Relaxed structures: LaAuZn2Ge

Films of LaAuZn2Ge with (100) faces were cut to different thicknesses. Each has the bulk's composition, and bare surfaces. Indices refer to the conventional cell of the ordered crystal (I4mm). The in-plane lattice was held at the bulk's, and all atoms relaxed.

LaAuZn2Ge (I4mm), relaxed in PBEsol:
{"group": "I4mm", "cell": {"a": 4.231, "c": 10.956}, "sites": [["Au", "2a", 0, 0, 0.3704], ["Ge", "2a", 0, 0, 0.6012], ["La", "2a", 0, 0, 0.0023], ["Zn", "4b", 0, 0.5, 0.2369]]}

LaAuZn2Ge (I4mm), relaxed in r2SCAN+SOC:
{"group": "I4mm", "cell": {"a": 4.265, "c": 11.044}, "sites": [["Au", "2a", 0, 0, 0.3699], ["Ge", "2a", 0, 0, 0.6013], ["La", "2a", 0, 0, 0.0002], ["Zn", "4b", 0, 0.5, 0.2382]]}

The (100) surface of LaAuZn2Ge (I4mm), 4.2 Å film, relaxed in r2SCAN:
10
Lattice="4.2677 0 0 0 11.0719 0 0 0 15.1129" pbc="T T F"
Au 2.134 1.419 6.437
Zn 0 2.869 6.383
Zn 0 8.494 6.485
Ge 2.134 9.823 6.547
La 2.134 5.653 6.848
La 0 0.117 8.265
Zn 2.134 2.958 8.628
Ge 0 4.287 8.566
Au 0 6.955 8.675
Zn 2.134 8.405 8.73

The (100) surface of LaAuZn2Ge (I4mm), 4.2 Å film, relaxed in PBEsol:
10
Lattice="4.2326 0 0 0 10.9471 0 0 0 15.1129" pbc="T T F"
Zn 0 2.869 6.438
Au 2.116 1.407 6.46
Zn 0 8.383 6.463
Ge 2.116 9.723 6.486
La 2.116 5.558 6.872
La 0 0.084 8.24
Zn 2.116 2.91 8.649
Ge 0 4.25 8.627
Au 0 6.881 8.653
Zn 2.116 8.342 8.675

The (100) surface of LaAuZn2Ge (I4mm), 4.2 Å film, relaxed in r2SCAN+SOC:
10
Lattice="4.2648 0 0 0 11.0458 0 0 0 15.1129" pbc="T T F"
Zn 0 2.858 6.412
Au 2.132 1.414 6.473
Zn 0 8.485 6.476
Ge 2.132 9.813 6.527
La 2.132 5.623 6.84
La 0 0.1 8.273
Zn 2.132 2.962 8.637
Ge 0 4.29 8.586
Au 0 6.937 8.64
Zn 2.132 8.38 8.701

The (100) surface of LaAuZn2Ge (I4mm), 6.3 Å film, relaxed in r2SCAN:
15
Lattice="4.2677 0 0 0 11.0719 0 0 0 17.2258" pbc="T T F"
Zn 0 8.507 6.404
Ge 2.134 9.75 6.354
Au 2.134 1.277 6.622
Zn 0 2.826 6.614
La 2.134 5.812 6.622
Zn 2.134 2.971 8.613
Ge 0 4.483 8.613
Au 0 7.052 8.613
Zn 2.134 8.533 8.613
La 0 10.93 8.613
Au 2.134 1.277 10.604
Zn 0 2.826 10.612
La 2.134 5.812 10.604
Zn 0 8.507 10.821
Ge 2.134 9.75 10.871

The (100) surface of LaAuZn2Ge (I4mm), 6.3 Å film, relaxed in PBEsol:
15
Lattice="4.2326 0 0 0 10.9471 0 0 0 17.2258" pbc="T T F"
Ge 2.116 9.638 6.347
Zn 0 8.393 6.402
Au 2.116 1.249 6.648
La 2.116 5.746 6.645
Zn 0 2.781 6.664
Zn 2.116 2.957 8.613
Ge 0 4.466 8.613
Au 0 6.996 8.613
Zn 2.116 8.459 8.613
La 0 10.804 8.613
Au 2.116 1.249 10.578
Zn 0 2.781 10.562
La 2.116 5.746 10.58
Zn 0 8.393 10.824
Ge 2.116 9.638 10.879

The (100) surface of LaAuZn2Ge (I4mm), 6.3 Å film, relaxed in r2SCAN+SOC:
15
Lattice="4.2648 0 0 0 11.0458 0 0 0 17.2258" pbc="T T F"
Zn 0 8.493 6.429
Ge 2.132 9.743 6.356
Au 2.132 1.282 6.616
Zn 0 2.816 6.599
La 2.132 5.777 6.629
Zn 2.132 2.954 8.613
Ge 0 4.461 8.613
Au 0 7.022 8.613
Zn 2.132 8.512 8.613
La 0 10.93 8.613
Au 2.132 1.282 10.61
Zn 0 2.816 10.627
La 2.132 5.777 10.597
Zn 0 8.493 10.797
Ge 2.132 9.743 10.87

The (100) surface of LaAuZn2Ge (I4mm), 8.5 Å film, relaxed in r2SCAN:
20
Lattice="4.2677 0 0 0 11.0719 0 0 0 19.3387" pbc="T T F"
Zn 0 8.408 6.343
La 2.134 6.182 6.627
Au 2.134 1.068 6.682
Zn 0 2.538 6.691
Ge 2.134 9.552 6.69
Zn 2.134 3.106 8.307
Ge 0 4.643 8.274
La 0 10.885 8.639
Au 0 7.154 8.862
Zn 2.134 8.519 9.095
Zn 0 2.983 10.244
Au 2.134 1.618 10.477
La 2.134 5.349 10.699
Zn 0 8.642 11.031
Ge 2.134 10.179 11.065
Ge 0 4.016 12.648
Zn 2.134 8.074 12.648
La 0 0.646 12.712
Au 0 6.604 12.657
Zn 2.134 2.872 12.996

The (100) surface of LaAuZn2Ge (I4mm), 8.5 Å film, relaxed in PBEsol:
20
Lattice="4.2326 0 0 0 10.9471 0 0 0 19.3387" pbc="T T F"
Zn 0 8.296 6.425
Ge 2.116 9.451 6.646
Au 2.116 1.07 6.683
Zn 0 2.553 6.671
La 2.116 6.036 6.659
Zn 2.116 3.063 8.35
Ge 0 4.584 8.335
La 0 10.791 8.629
Au 0 7.07 8.834
Zn 2.116 8.441 9.041
Zn 0 2.968 10.298
Au 2.116 1.596 10.504
La 2.116 5.318 10.709
Zn 0 8.536 10.989
Ge 2.116 10.058 11.004
La 0 0.562 12.68
Ge 0 3.977 12.692
Au 0 6.544 12.656
Zn 2.116 8.026 12.668
Zn 2.116 2.823 12.914

The (100) surface of LaAuZn2Ge (I4mm), 8.5 Å film, relaxed in r2SCAN+SOC:
20
Lattice="4.2648 0 0 0 11.0458 0 0 0 19.3387" pbc="T T F"
Zn 0 8.389 6.38
Zn 0 2.566 6.627
La 2.132 6.107 6.632
Ge 2.132 9.555 6.641
Au 2.132 1.102 6.654
Ge 0 4.605 8.313
Zn 2.132 3.069 8.354
La 0 10.897 8.603
Au 0 7.118 8.826
Zn 2.132 8.499 9.038
Zn 0 2.976 10.301
Au 2.132 1.595 10.513
La 2.132 5.374 10.736
Zn 0 8.592 10.985
Ge 2.132 10.128 11.025
La 0 0.584 12.707
Ge 0 4.032 12.698
Au 0 6.625 12.684
Zn 2.132 8.089 12.712
Zn 2.132 2.867 12.958
